Relaxed crystal structures

Na2ZnGe (P63/mmc), relaxed in r2SCAN:
{"group": "P6_3/mmc", "cell": {"a": 4.477, "c": 9.891}, "sites": [["Na", "4f", "1/3", "2/3", 0.586], ["Zn", "2b", 0, 0, 0.25], ["Ge", "2c", "1/3", "2/3", 0.25]]}

Li2CdGe (F-43m), relaxed in r2SCAN:
{"group": "F-43m", "cell": {"a": 6.44}, "sites": [["Ge", "4a", 0, 0, 0], ["Cd", "4c", 0.25, 0.25, 0.25], ["Li", "4b", 0.5, 0.5, 0.5], ["Li", "4d", 0.75, 0.75, 0.75]]}

Li2CdGe (F-43m), relaxed in HSEsol:
{"group": "F-43m", "cell": {"a": 6.378}, "sites": [["Ge", "4a", 0, 0, 0], ["Cd", "4c", 0.25, 0.25, 0.25], ["Li", "4b", 0.5, 0.5, 0.5], ["Li", "4d", 0.75, 0.75, 0.75]]}

ZnGeSb2 (P-4m2), relaxed in r2SCAN:
{"group": "P-4m2", "cell": {"a": 4.324, "c": 6.09}, "sites": [["Zn", "1a", 0, 0, 0], ["Ge", "1c", 0.5, 0.5, 0.5], ["Sb", "2g", 0, 0.5, 0.2389]]}

HgGeSb2 (I-42d), relaxed in r2SCAN:
{"group": "I-42d", "cell": {"a": 6.387, "c": 12.368}, "sites": [["Hg", "4a", 0, 0, 0], ["Ge", "4b", 0, 0, 0.5], ["Sb", "8d", 0.2679, 0.25, 0.125]]}

CdGeAs2 (P-4m2), relaxed in r2SCAN:
{"group": "P-4m2", "cell": {"a": 4.067, "c": 6.138}, "sites": [["Cd", "1a", 0, 0, 0], ["Ge", "1c", 0.5, 0.5, 0.5], ["As", "2g", 0, 0.5, 0.2675]]}

Li2CdGe (P-3m1), relaxed in r2SCAN:
{"group": "P-3m1", "cell": {"a": 4.55, "c": 8.242}, "sites": [["Li", "2d", "1/3", "2/3", 0.0775], ["Li", "2d", "1/3", "2/3", 0.4201], ["Cd", "2c", 0, 0, 0.2443], ["Ge", "2d", "1/3", "2/3", 0.7485]]}

Ru2HfGe (Fm-3m), relaxed in r2SCAN:
{"group": "Fm-3m", "cell": {"a": 6.215}, "sites": [["Ge", "4a", 0, 0, 0], ["Hf", "4b", 0.5, 0.5, 0.5], ["Ru", "8c", 0.25, 0.25, 0.25]]}

Os2HfGe (Fm-3m), relaxed in r2SCAN:
{"group": "Fm-3m", "cell": {"a": 6.265}, "sites": [["Ge", "4a", 0, 0, 0], ["Hf", "4b", 0.5, 0.5, 0.5], ["Os", "8c", 0.25, 0.25, 0.25]]}

Os2TiGe (Fm-3m), relaxed in r2SCAN:
{"group": "Fm-3m", "cell": {"a": 6.084}, "sites": [["Ge", "4a", 0, 0, 0], ["Ti", "4b", 0.5, 0.5, 0.5], ["Os", "8c", 0.25, 0.25, 0.25]]}

Li2CdGe (Fm-3m), relaxed in r2SCAN:
{"group": "Fm-3m", "cell": {"a": 6.382}, "sites": [["Ge", "4a", 0, 0, 0], ["Cd", "4b", 0.5, 0.5, 0.5], ["Li", "8c", 0.25, 0.25, 0.25]]}

Li2CdGe (P4/nmm), relaxed in r2SCAN:
{"group": "P4/nmm", "origin": 2, "cell": {"a": 4.594, "c": 6.291}, "sites": [["Cd", "2a", 0.75, 0.25, 0], ["Li", "2b", 0.75, 0.25, 0.5], ["Ge", "2c", 0.25, 0.25, 0.2749], ["Li", "2c", 0.25, 0.25, 0.7285]]}
